Relaxed structures: amorphous Al0.7B0.3O0.6N0.6 on GaN

The learned potential PET-MAD made the insulator by melting and quenching. DFT then relaxed each cell, the stacks only partly.

A periodic stack with two interfaces, and hydrogen caps where the channel is cut (Al45B19Ga120H18N162O42), relaxed in r2SCAN:
406
Lattice="9.5674 5.5237 0 -9.5674 5.5237 0 0 0 47.8044" pbc="T T T"
Ga 4.701 2.744 0.002
Ga 4.747 8.262 0.031
Ga 1.501 2.768 0.108
Ga -0.065 10.841 0.073
Ga 3.103 5.538 0.154
Ga 1.647 8.252 0.293
N -3.236 7.308 0.472
N 6.376 7.333 0.549
N -0.039 1.711 0.588
N 7.831 4.525 0.562
N -7.954 4.616 0.648
N 4.731 4.572 0.621
N 3.129 1.863 0.652
N -4.801 4.58 0.654
N -1.625 4.616 0.669
N 1.452 4.614 0.654
N 3.227 7.343 0.796
N 0.031 7.413 0.794
Ga -3.188 7.349 2.518
Ga 6.379 7.356 2.542
Ga -0.014 1.824 2.586
Ga 3.187 1.842 2.603
Ga -7.965 4.619 2.617
Ga -4.777 4.604 2.582
Ga -1.599 4.612 2.584
Ga 1.561 4.613 2.601
Ga 4.789 4.599 2.588
Ga 7.937 4.584 2.551
Ga -0.007 7.365 2.666
Ga 3.204 7.365 2.687
N 0 0 3.237
N -4.784 2.762 3.237
N -1.595 2.762 3.237
N 1.595 2.762 3.237
N 4.784 2.762 3.237
N -6.378 5.524 3.237
N -3.189 5.524 3.237
N 0 5.524 3.237
N 3.189 5.524 3.237
N 6.378 5.524 3.237
N -1.595 8.286 3.237
N 1.595 8.286 3.237
Ga 0 0 5.194
Ga -4.784 2.762 5.194
Ga -1.595 2.762 5.194
Ga 1.595 2.762 5.194
Ga 4.784 2.762 5.194
Ga -6.378 5.524 5.194
Ga -3.189 5.524 5.194
Ga 0 5.524 5.194
Ga 3.189 5.524 5.194
Ga 6.378 5.524 5.194
Ga -1.595 8.286 5.194
Ga 1.595 8.286 5.194
N -3.189 1.841 5.835
N 0 1.841 5.835
N 3.189 1.841 5.835
N -7.973 4.603 5.835
N -4.784 4.603 5.835
N -1.595 4.603 5.835
N 1.595 4.603 5.835
N 4.784 4.603 5.835
N 7.973 4.603 5.835
N -3.189 7.365 5.835
N 0 7.365 5.835
N 3.189 7.365 5.835
Ga -3.189 1.841 7.792
Ga 0 1.841 7.792
Ga 3.189 1.841 7.792
Ga -7.973 4.603 7.792
Ga -4.784 4.603 7.792
Ga -1.595 4.603 7.792
Ga 1.595 4.603 7.792
Ga 4.784 4.603 7.792
Ga 7.973 4.603 7.792
Ga -3.189 7.365 7.792
Ga 0 7.365 7.792
Ga 3.189 7.365 7.792
N 0 0 8.432
N -4.784 2.762 8.432
N -1.595 2.762 8.432
N 1.595 2.762 8.432
N 4.784 2.762 8.432
N -6.378 5.524 8.432
N -3.189 5.524 8.432
N 0 5.524 8.432
N 3.189 5.524 8.432
N 6.378 5.524 8.432
N -1.595 8.286 8.432
N 1.595 8.286 8.432
Ga 0 0 10.389
Ga -4.784 2.762 10.389
Ga -1.595 2.762 10.389
Ga 1.595 2.762 10.389
Ga 4.784 2.762 10.389
Ga -6.378 5.524 10.389
Ga -3.189 5.524 10.389
Ga 0 5.524 10.389
Ga 3.189 5.524 10.389
Ga 6.378 5.524 10.389
Ga -1.595 8.286 10.389
Ga 1.595 8.286 10.389
N -3.189 1.841 11.029
N 0 1.841 11.029
N 3.189 1.841 11.029
N -7.973 4.603 11.029
N -4.784 4.603 11.029
N -1.595 4.603 11.029
N 1.595 4.603 11.029
N 4.784 4.603 11.029
N 7.973 4.603 11.029
N -3.189 7.365 11.029
N 0 7.365 11.029
N 3.189 7.365 11.029
H -3.189 1.841 12.049
H 0 1.841 12.049
H 3.189 1.841 12.049
H -7.973 4.603 12.049
H -1.595 4.603 12.049
H 4.784 4.603 12.049
H -3.189 7.365 12.049
H 0 7.365 12.049
H 3.189 7.365 12.049
H -3.189 1.841 16.009
H 0 1.841 16.009
H 3.189 1.841 16.009
H -7.973 4.603 16.009
H -1.595 4.603 16.009
H 4.784 4.603 16.009
H -3.189 7.365 16.009
H 0 7.365 16.009
H 3.189 7.365 16.009
N -3.189 1.841 17.029
N 0 1.841 17.029
N 3.189 1.841 17.029
N -7.973 4.603 17.029
N -4.784 4.603 17.029
N -1.595 4.603 17.029
N 1.595 4.603 17.029
N 4.784 4.603 17.029
N 7.973 4.603 17.029
N -3.189 7.365 17.029
N 0 7.365 17.029
N 3.189 7.365 17.029
Ga 0 0 17.669
Ga -4.784 2.762 17.669
Ga -1.595 2.762 17.669
Ga 1.595 2.762 17.669
Ga 4.784 2.762 17.669
Ga -6.378 5.524 17.669
Ga -3.189 5.524 17.669
Ga 0 5.524 17.669
Ga 3.189 5.524 17.669
Ga 6.378 5.524 17.669
Ga -1.595 8.286 17.669
Ga 1.595 8.286 17.669
N 0 0 19.626
N -4.784 2.762 19.626
N -1.595 2.762 19.626
N 1.595 2.762 19.626
N 4.784 2.762 19.626
N -6.378 5.524 19.626
N -3.189 5.524 19.626
N 0 5.524 19.626
N 3.189 5.524 19.626
N 6.378 5.524 19.626
N -1.595 8.286 19.626
N 1.595 8.286 19.626
Ga -3.189 1.841 20.266
Ga 0 1.841 20.266
Ga 3.189 1.841 20.266
Ga -7.973 4.603 20.266
Ga -4.784 4.603 20.266
Ga -1.595 4.603 20.266
Ga 1.595 4.603 20.266
Ga 4.784 4.603 20.266
Ga 7.973 4.603 20.266
Ga -3.189 7.365 20.266
Ga 0 7.365 20.266
Ga 3.189 7.365 20.266
N -3.189 1.841 22.223
N 0 1.841 22.223
N 3.189 1.841 22.223
N -7.973 4.603 22.223
N -4.784 4.603 22.223
N -1.595 4.603 22.223
N 1.595 4.603 22.223
N 4.784 4.603 22.223
N 7.973 4.603 22.223
N -3.189 7.365 22.223
N 0 7.365 22.223
N 3.189 7.365 22.223
Ga 0 0 22.863
Ga -4.784 2.762 22.863
Ga -1.595 2.762 22.863
Ga 1.595 2.762 22.863
Ga 4.784 2.762 22.863
Ga -6.378 5.524 22.863
Ga -3.189 5.524 22.863
Ga 0 5.524 22.863
Ga 3.189 5.524 22.863
Ga 6.378 5.524 22.863
Ga -1.595 8.286 22.863
Ga 1.595 8.286 22.863
N 0 0 24.82
N -4.784 2.762 24.82
N -1.595 2.762 24.82
N 1.595 2.762 24.82
N 4.784 2.762 24.82
N -6.378 5.524 24.82
N -3.189 5.524 24.82
N 0 5.524 24.82
N 3.189 5.524 24.82
N 6.378 5.524 24.82
N -1.595 8.286 24.82
N 1.595 8.286 24.82
Ga -3.169 1.84 25.427
Ga -4.762 4.611 25.425
Ga 0.001 7.365 25.446
Ga 3.184 7.36 25.446
Ga 1.581 10.123 25.414
Ga 0.003 1.851 25.489
Ga 3.204 1.878 25.503
Ga -1.598 4.601 25.459
Ga 1.616 4.608 25.508
Ga 4.784 4.595 25.517
Ga -3.197 7.371 25.538
Ga -1.6 10.122 25.456
N -3.117 1.877 27.322
N 3.215 7.411 27.349
N 0.049 1.87 27.442
N -7.969 4.649 27.351
N -1.577 4.621 27.382
N -4.734 4.677 27.415
N 0.03 7.368 27.358
N -1.58 10.115 27.395
N 1.69 4.619 27.49
N 4.822 4.591 27.457
N -6.299 7.407 27.534
N -3.176 7.372 27.53
Ga -6.373 5.542 27.774
Ga -4.732 2.808 27.883
Ga 0.01 0.014 28.002
Ga 0.051 5.536 27.97
Ga 6.416 5.552 28.009
Ga 1.609 8.303 28.046
Ga -1.559 2.804 28.093
Ga -3.118 5.537 28.139
Ga -1.546 8.281 28.057
Ga 1.657 2.763 28.173
Ga 3.292 5.605 28.151
Ga 4.876 2.833 28.423
N -4.562 2.779 29.781
O -0.144 5.349 29.794
B 5.139 6.851 29.848
O -0.314 10.853 29.834
N 6.329 5.994 29.897
N 3.843 6.132 29.946
O -1.217 8.062 29.888
N 1.649 8.571 29.86
N -1.481 2.814 30.039
O 1.498 2.751 30.015
O -2.869 5.354 30.075
N 5.011 3.124 30.27
Al -1.503 0.973 30.527
Al 3.18 7.901 30.51
Al 0.103 3.753 30.617
Al -1.371 6.398 30.633
Al 0.105 9.206 30.578
Al -3.113 3.594 30.659
Al 5.049 4.895 30.896
B -4.359 8.111 31.658
Al 2.095 2.639 31.908
O -1.437 0.96 32.214
N 0.893 3.979 32.227
N 3.419 8.328 32.193
O -3.617 2.946 32.328
N -0.755 6.556 32.286
O -0.169 9.481 32.309
N -3.163 8.245 32.454
N 3.924 2.567 32.556
N 5.278 5.431 32.645
N -7.543 6.478 32.706
B -4.967 2.996 32.894
Al 0.629 5.604 32.887
Al 6.568 6.687 32.913
Al -1.368 8.131 32.927
B -6.198 6.751 33.168
Al -8.8 5.26 33.365
Al 5.308 3.821 33.505
Al 2.601 8.048 33.775
O -5.435 6.048 34.05
N 1.613 6.525 34.142
O 1.572 9.409 34.336
N -5.201 3.067 34.373
N -2.51 1.629 34.652
N -0.241 0.514 34.812
B -1.041 1.783 34.825
N -1.116 8.34 34.862
Al -5.417 4.793 35.203
B -2.274 8.906 35.163
N -0.486 2.987 35.304
N 6.157 4.106 35.26
Al -3.781 2.693 35.469
B 1.489 6.232 35.525
B 0.352 3.916 35.587
Al 0.598 8.544 35.579
Al 6.626 5.782 35.84
O 1.14 4.884 35.942
B 9.257 5.487 36.07
O -3.822 4.304 36.167
N 1.58 7.277 36.513
O 0.475 10.044 36.675
N -6.268 5.142 36.84
O 5.668 6.918 36.786
O 8.137 5.877 36.919
Al -4.621 4.449 37.733
B -6.083 6.203 37.84
Al -7.813 4.948 37.874
Al 2.479 7.549 38.055
O 4.062 8.383 38.052
O -4.687 6.289 38.166
B 8.051 5.756 38.375
Al 5.531 7.458 38.507
N -7.187 6.524 38.677
O -1.251 10.062 38.842
O 1.67 9.004 38.853
Al -1.511 3.183 39.04
N -3.295 3.754 39.021
N -1.993 1.367 39.108
O -0.357 4.401 39.132
N 2.273 6.489 39.749
Al -4.087 6.904 39.698
O -2.46 7.379 39.707
N 4.935 6.438 39.846
Al -1.728 8.872 40.012
Al 2.544 1.934 40.313
O 4.337 2.555 40.342
B -3.413 4.281 40.327
Al 0.91 4.918 40.25
B 3.658 6.101 40.369
Al 1.568 8.158 40.365
Al 6.564 6.086 40.625
N -4.246 5.371 40.786
N 1.501 3.303 40.881
O 6.574 4.302 40.87
O -0.139 8.565 40.891
Al 4.908 3.818 41.47
O -2.557 3.899 41.471
N 3.703 5.25 41.561
O 0.216 5.8 41.726
N -6.968 6.193 41.695
O 2.739 8.749 41.665
Al -5.801 4.894 41.798
O 7.139 6.684 42.144
Al -3.141 5.454 42.352
Al -0.061 9.082 42.548
Al 1.301 3.35 42.643
Al -2.035 2.698 42.7
B -7.94 6.224 42.711
N -9.012 5.254 42.783
B -0.362 6.422 42.763
B 3.245 5.352 42.877
O 5.107 3.321 43.125
N -1.746 6.265 43.243
Al 2.499 7.801 43.158
O -0.459 3.186 43.296
O -4.647 4.97 43.274
N 0.583 7.573 43.494
O -1.421 9.8 43.519
N 2.297 4.613 43.6
B 9.015 5.433 43.587
O 3.825 6.64 43.621
N 1.617 1.766 43.757
O -3.066 2.846 44.247
O 2.899 9.049 44.325
O -0.84 0.66 44.708
Al -0.013 2.299 44.817
Al 5.375 3.631 44.756
Al 5.241 6.986 44.791
Al -4.94 4.618 45.011
Al -2.162 6.511 45.031
Al 2.806 1.67 45.13
Al 7.714 4.583 45.219
B -2.441 3.664 45.346
Al 2.525 4.302 45.331
Al 0.309 7.934 45.359
O -2.781 8.27 45.381
N 6.026 5.369 45.557
B 3.046 8.456 45.557
O 3.95 3.087 45.694
N -3.151 4.951 45.692
N -1.3 3.108 45.942
N -6.068 5.757 45.91
N 4.421 8.31 45.944
O 1.492 2.868 45.99
O -0.449 9.464 46.132
O 2.885 5.689 46.198
N -0.755 6.698 46.215
O 1.869 8.166 46.208
Ga 6.246 5.502 47.623
Ga -1.518 8.126 47.617
Ga -3.216 5.399 47.667
Ga -6.347 5.544 47.732
Ga -0.126 5.639 47.737
Ga -1.562 2.786 47.758

A periodic stack with two interfaces, and hydrogen caps where the channel is cut (Al45B19Ga120H18N162O42), relaxed in r2SCAN:
406
Lattice="9.5674 5.5237 0 -9.5674 5.5237 0 0 0 45.5189" pbc="T T T"
Ga -1.681 8.237 0.021
Ga -1.646 2.709 0.126
Ga -3.289 5.53 0.142
Ga -0.057 5.529 0.134
Ga 3.134 5.549 0.107
N 3.111 1.863 0.44
N -4.914 4.625 0.649
N -1.662 4.583 0.644
N 7.861 4.563 0.614
N 6.291 7.342 0.634
N 3.129 7.393 0.648
N 1.557 10.132 0.611
N -0.093 1.761 0.72
N 1.549 4.571 0.666
N 4.727 4.641 0.658
N -3.271 7.373 0.712
N -0.062 7.376 0.701
Ga 3.178 1.835 2.505
Ga -0.003 1.827 2.624
Ga -7.967 4.608 2.554
Ga -4.817 4.605 2.584
Ga -1.603 4.601 2.616
Ga 1.594 4.592 2.603
Ga 4.784 4.609 2.601
Ga 7.959 4.601 2.572
Ga -3.196 7.374 2.622
Ga -0.002 7.378 2.619
Ga 3.18 7.377 2.591
Ga 6.36 7.356 2.588
N 0 0 3.237
N -4.784 2.762 3.237
N -1.595 2.762 3.237
N 1.595 2.762 3.237
N 4.784 2.762 3.237
N -6.378 5.524 3.237
N -3.189 5.524 3.237
N 0 5.524 3.237
N 3.189 5.524 3.237
N 6.378 5.524 3.237
N -1.595 8.286 3.237
N 1.595 8.286 3.237
Ga 0 0 5.194
Ga -4.784 2.762 5.194
Ga -1.595 2.762 5.194
Ga 1.595 2.762 5.194
Ga 4.784 2.762 5.194
Ga -6.378 5.524 5.194
Ga -3.189 5.524 5.194
Ga 0 5.524 5.194
Ga 3.189 5.524 5.194
Ga 6.378 5.524 5.194
Ga -1.595 8.286 5.194
Ga 1.595 8.286 5.194
N -3.189 1.841 5.835
N 0 1.841 5.835
N 3.189 1.841 5.835
N -7.973 4.603 5.835
N -4.784 4.603 5.835
N -1.595 4.603 5.835
N 1.595 4.603 5.835
N 4.784 4.603 5.835
N 7.973 4.603 5.835
N -3.189 7.365 5.835
N 0 7.365 5.835
N 3.189 7.365 5.835
Ga -3.189 1.841 7.791
Ga 0 1.841 7.791
Ga 3.189 1.841 7.791
Ga -7.973 4.603 7.791
Ga -4.784 4.603 7.791
Ga -1.595 4.603 7.791
Ga 1.595 4.603 7.791
Ga 4.784 4.603 7.791
Ga 7.973 4.603 7.791
Ga -3.189 7.365 7.791
Ga 0 7.365 7.791
Ga 3.189 7.365 7.791
N 0 0 8.432
N -4.784 2.762 8.432
N -1.595 2.762 8.432
N 1.595 2.762 8.432
N 4.784 2.762 8.432
N -6.378 5.524 8.432
N -3.189 5.524 8.432
N 0 5.524 8.432
N 3.189 5.524 8.432
N 6.378 5.524 8.432
N -1.595 8.286 8.432
N 1.595 8.286 8.432
Ga 0 0 10.389
Ga -4.784 2.762 10.389
Ga -1.595 2.762 10.389
Ga 1.595 2.762 10.389
Ga 4.784 2.762 10.389
Ga -6.378 5.524 10.389
Ga -3.189 5.524 10.389
Ga 0 5.524 10.389
Ga 3.189 5.524 10.389
Ga 6.378 5.524 10.389
Ga -1.595 8.286 10.389
Ga 1.595 8.286 10.389
N -3.189 1.841 11.029
N 0 1.841 11.029
N 3.189 1.841 11.029
N -7.973 4.603 11.029
N -4.784 4.603 11.029
N -1.595 4.603 11.029
N 1.595 4.603 11.029
N 4.784 4.603 11.029
N 7.973 4.603 11.029
N -3.189 7.365 11.029
N 0 7.365 11.029
N 3.189 7.365 11.029
H -3.189 1.841 12.049
H 0 1.841 12.049
H 3.189 1.841 12.049
H -7.973 4.603 12.049
H -1.595 4.603 12.049
H 4.784 4.603 12.049
H -3.189 7.365 12.049
H 0 7.365 12.049
H 3.189 7.365 12.049
H -3.189 1.841 16.009
H 0 1.841 16.009
H 3.189 1.841 16.009
H -7.973 4.603 16.009
H -1.595 4.603 16.009
H 4.784 4.603 16.009
H -3.189 7.365 16.009
H 0 7.365 16.009
H 3.189 7.365 16.009
N -3.189 1.841 17.029
N 0 1.841 17.029
N 3.189 1.841 17.029
N -7.973 4.603 17.029
N -4.784 4.603 17.029
N -1.595 4.603 17.029
N 1.595 4.603 17.029
N 4.784 4.603 17.029
N 7.973 4.603 17.029
N -3.189 7.365 17.029
N 0 7.365 17.029
N 3.189 7.365 17.029
Ga 0 0 17.669
Ga -4.784 2.762 17.669
Ga -1.595 2.762 17.669
Ga 1.595 2.762 17.669
Ga 4.784 2.762 17.669
Ga -6.378 5.524 17.669
Ga -3.189 5.524 17.669
Ga 0 5.524 17.669
Ga 3.189 5.524 17.669
Ga 6.378 5.524 17.669
Ga -1.595 8.286 17.669
Ga 1.595 8.286 17.669
N 0 0 19.626
N -4.784 2.762 19.626
N -1.595 2.762 19.626
N 1.595 2.762 19.626
N 4.784 2.762 19.626
N -6.378 5.524 19.626
N -3.189 5.524 19.626
N 0 5.524 19.626
N 3.189 5.524 19.626
N 6.378 5.524 19.626
N -1.595 8.286 19.626
N 1.595 8.286 19.626
Ga -3.189 1.841 20.266
Ga 0 1.841 20.266
Ga 3.189 1.841 20.266
Ga -7.973 4.603 20.266
Ga -4.784 4.603 20.266
Ga -1.595 4.603 20.266
Ga 1.595 4.603 20.266
Ga 4.784 4.603 20.266
Ga 7.973 4.603 20.266
Ga -3.189 7.365 20.266
Ga 0 7.365 20.266
Ga 3.189 7.365 20.266
N -3.189 1.841 22.223
N 0 1.841 22.223
N 3.189 1.841 22.223
N -7.973 4.603 22.223
N -4.784 4.603 22.223
N -1.595 4.603 22.223
N 1.595 4.603 22.223
N 4.784 4.603 22.223
N 7.973 4.603 22.223
N -3.189 7.365 22.223
N 0 7.365 22.223
N 3.189 7.365 22.223
Ga 0 0 22.863
Ga -4.784 2.762 22.863
Ga -1.595 2.762 22.863
Ga 1.595 2.762 22.863
Ga 4.784 2.762 22.863
Ga -6.378 5.524 22.863
Ga -3.189 5.524 22.863
Ga 0 5.524 22.863
Ga 3.189 5.524 22.863
Ga 6.378 5.524 22.863
Ga -1.595 8.286 22.863
Ga 1.595 8.286 22.863
N 0 0 24.82
N -4.784 2.762 24.82
N -1.595 2.762 24.82
N 1.595 2.762 24.82
N 4.784 2.762 24.82
N -6.378 5.524 24.82
N -3.189 5.524 24.82
N 0 5.524 24.82
N 3.189 5.524 24.82
N 6.378 5.524 24.82
N -1.595 8.286 24.82
N 1.595 8.286 24.82
Ga -7.951 4.618 25.444
Ga -1.588 4.607 25.395
Ga 1.592 4.601 25.43
Ga -6.366 7.366 25.441
Ga 3.211 7.353 25.419
Ga 0.007 1.838 25.496
Ga -3.157 1.859 25.501
Ga -4.782 4.601 25.454
Ga 4.776 4.622 25.512
Ga 7.977 4.613 25.488
Ga -3.185 7.364 25.471
Ga -0.007 7.354 25.517
N 1.611 4.551 27.318
N -1.54 4.665 27.258
N 3.299 7.358 27.337
N -7.825 4.642 27.383
N -4.72 4.583 27.402
N -6.27 7.375 27.36
N -3.15 7.36 27.444
N 0.106 1.79 27.504
N -3.014 1.937 27.475
N 8.023 4.644 27.465
N 4.787 4.69 27.504
N 0.04 7.385 27.564
Ga 1.742 8.322 27.896
Ga -4.686 2.748 27.996
Ga 1.727 2.747 27.985
Ga 4.835 2.815 28.048
Ga -3.093 5.473 27.964
Ga -1.334 2.952 28.144
Ga -9.436 5.455 28.087
Ga -6.214 5.588 28.1
Ga 3.069 5.575 28.106
Ga 6.427 5.608 28.115
Ga -1.621 8.327 28.107
Ga 0.045 5.415 28.151
N -0.455 4.074 29.608
N 1.897 5.84 29.674
O 2.306 8.218 29.743
O 2.159 2.945 29.821
O -3.011 4.968 29.773
O 6.331 5.965 29.932
O 4.973 7.983 29.93
O -4.711 8.316 29.874
O 0.598 10.368 29.867
N -5.936 5.812 30.005
O -1.952 8.765 29.952
B 1.484 7.101 30.176
B 6.213 7.268 30.309
Al 1.175 4.27 30.432
Al -4.309 5.483 30.812
Al -0.439 9.162 30.754
Al 3.357 2.141 30.878
O -2.398 2.467 30.891
Al -1.81 4.126 30.907
Al -7.388 5.1 30.894
N 0.466 7.498 31.122
Al 3.573 7.965 31.061
Al -3.47 8.579 31.158
O -3.373 6.842 31.576
O -7.591 6.607 31.831
N 2.796 9.31 32.128
N 1.389 4.642 32.209
N 3.892 6.559 32.171
N 4.273 3.298 32.251
O -1.082 4.854 32.418
Al 0.21 6.158 32.44
N -0.089 10.027 32.377
N -3.99 4.819 32.495
Al 3.168 4.907 32.466
N -2.411 8.99 32.709
B -3.308 6.048 32.802
Al 1.204 8.564 32.769
Al 0.577 0.769 32.878
B -1.253 9.673 33.145
O -0.293 2.183 33.193
B 4.729 6.928 33.232
Al 0.2 3.792 33.426
Al -5.446 4.284 33.428
B 4.427 3.5 33.69
N 0.696 7.228 33.841
B -3.03 8.113 33.753
N 5.858 6.397 33.907
N -2.785 6.727 33.963
O 4.578 8.161 34.073
O 3.448 4.407 34.202
O -8.311 5.589 34.398
O -1.304 10.099 34.499
N 5.542 3.276 34.591
Al 6.471 4.882 34.6
N -5.891 5.472 34.709
B -7.052 6.246 34.737
B 5.715 7.527 34.814
O 2.381 2.022 35.034
N 0.801 4.455 35.169
Al 2.466 3.662 35.503
Al 0.809 6.548 35.515
Al 0.134 10.371 35.574
Al -2.364 6.435 35.735
N -3.288 2.318 36.022
B -0.182 4.51 36.273
Al -5.114 5.436 36.332
O 6.427 5.088 36.379
N -0.758 5.871 36.435
N 0.763 8.891 36.387
O -0.522 0.658 36.519
O -3.363 5.239 36.513
O 2.482 6.636 36.49
Al 7.322 6.577 36.77
O -5.629 3.777 36.865
Al 2.439 8.404 36.897
Al 5.607 3.641 36.977
O -2.67 7.867 36.952
N 3.61 3.854 37.057
N -0.553 3.543 37.28
Al -4.195 2.922 37.478
N -5.655 6.819 37.457
Al 3.491 5.663 37.717
B 3.543 2.623 37.896
Al -1.893 4.905 37.927
Al -0.13 1.238 38.218
Al 0.341 8.992 38.176
B -2.221 7.58 38.297
O -1.934 1.368 38.484
N 4.753 7.021 38.546
B 0.108 3.619 38.582
O -3.226 3.82 38.674
O 1.989 8.383 38.672
O 5.654 3.903 38.761
B -5.916 6.395 38.82
N 0.374 10.689 38.949
N -2.692 6.391 39.025
N -1.206 8.386 39.021
N 0.859 2.53 39.125
O 2.585 5.688 39.193
O -0.371 4.748 39.278
N 3.328 2.309 39.387
N -5.904 5.163 39.495
Al 3.176 7.452 39.576
Al -4.02 5.049 39.736
Al 6.379 6.881 39.743
B 1.955 2.114 40.025
B 5.763 4.484 39.997
Al -7.783 5.12 40.168
Al -0.94 10.03 40.152
Al -1.821 7.264 40.45
N 6.913 5.2 40.544
Al -4.886 8.054 40.788
Al 3.104 5.365 40.873
N 4.637 4.377 41.001
Al -0.05 4.924 40.989
N 1.916 1.201 41.157
O -2.944 2.276 41.297
N 3.318 7.131 41.293
O 0.573 9.701 41.256
N -3.456 4.657 41.406
O -0.463 6.625 41.388
N -3.02 8.155 41.437
B -2.457 3.658 41.499
O 1.613 4.681 41.532
N -1.064 3.728 41.896
N -5.229 6.841 42.069
B -6.568 6.416 42.159
Al 6.02 4.323 42.348
Al -4.777 4.784 42.779
Al 1.153 9.97 42.95
Al -3.494 7.241 42.987
Al 6.239 7.407 43.02
Al 3.118 7.45 43.016
B -0.602 3.041 43.088
Al -0.118 7.248 43.058
N -6.713 5.279 43.199
Al 1.519 4.656 43.291
O 6.201 5.712 43.516
N -4.839 2.859 43.569
N 1.435 8.203 43.557
N 0.705 3.085 43.71
O 2.953 5.654 43.742
O -1.673 7.71 43.748
O -0.142 10.765 43.735
O -1.749 2.451 43.78
O 5.425 3.208 43.784
O 0.208 5.71 43.822
O -3.669 5.704 43.884
Ga -6.486 5.522 45.272
Ga 1.381 2.708 45.433
Ga -4.851 2.811 45.497
Ga 4.764 2.831 45.495
Ga 6.306 5.501 45.456
Ga 9.471 5.477 45.503
Ga 1.508 8.284 45.496
